Relaxed crystal structures

Li2BaSnS4 (I-42m), relaxed in r2SCANh:
{"group": "I-42m", "cell": {"a": 6.791, "c": 8.288}, "sites": [["Li", "4d", 0, 0.5, 0.25], ["Ba", "2a", 0, 0, 0], ["Sn", "2b", 0, 0, 0.5], ["S", "8i", 0.2019, 0.2019, 0.3313]]}

Li3TaS4 (I-42m), relaxed in r2SCANh:
{"group": "I-42m", "cell": {"a": 6.931, "c": 6.908}, "sites": [["Li", "4d", 0, 0.5, 0.25], ["Li", "2a", 0, 0, 0], ["Ta", "2b", 0, 0, 0.5], ["S", "8i", 0.1851, 0.1851, 0.3013]]}

Li3SbS4 (I-42m), relaxed in r2SCANh:
{"group": "I-42m", "cell": {"a": 5.645, "c": 10.897}, "sites": [["Li", "4d", 0, 0.5, 0.25], ["Li", "2a", 0, 0, 0], ["Sb", "2b", 0, 0, 0.5], ["S", "8i", 0.2384, 0.2384, 0.3749]]}

Li3NbS4 (I-42m), relaxed in r2SCANh:
{"group": "I-42m", "cell": {"a": 5.63, "c": 10.944}, "sites": [["Li", "4d", 0, 0.5, 0.25], ["Li", "2a", 0, 0, 0], ["Nb", "2b", 0, 0, 0.5], ["S", "8i", 0.2339, 0.2339, 0.3802]]}

Li3TaS4 (I-42m), relaxed in r2SCANh:
{"group": "I-42m", "cell": {"a": 5.629, "c": 10.943}, "sites": [["Li", "4d", 0, 0.5, 0.25], ["Li", "2a", 0, 0, 0], ["Ta", "2b", 0, 0, 0.5], ["S", "8i", 0.2335, 0.2335, 0.3802]]}

Li2S2 (I4/mcm), relaxed in r2SCANh:
{"group": "I4/mcm", "cell": {"a": 6.218, "c": 8.53}, "sites": [["Li", "4b", 0, 0.5, 0.25], ["Li", "4c", 0, 0, 0], ["S", "8h", 0.1213, 0.6213, 0]]}

Li4BaS3 (I-42m), relaxed in r2SCANh:
{"group": "I-42m", "cell": {"a": 5.468, "c": 11.398}, "sites": [["S", "4d", 0, 0.5, 0.25], ["Ba", "2a", 0, 0, 0], ["S", "2b", 0, 0, 0.5], ["Li", "8i", 0.1579, 0.1579, 0.329]]}

Li4SCl2 (I-42m), relaxed in r2SCANh:
{"group": "I-42m", "cell": {"a": 5.307, "c": 12.278}, "sites": [["Cl", "4d", 0, 0.5, 0.25], ["S", "2b", 0, 0, 0.5], ["Li", "8i", 0.2045, 0.2045, 0.3644]]}
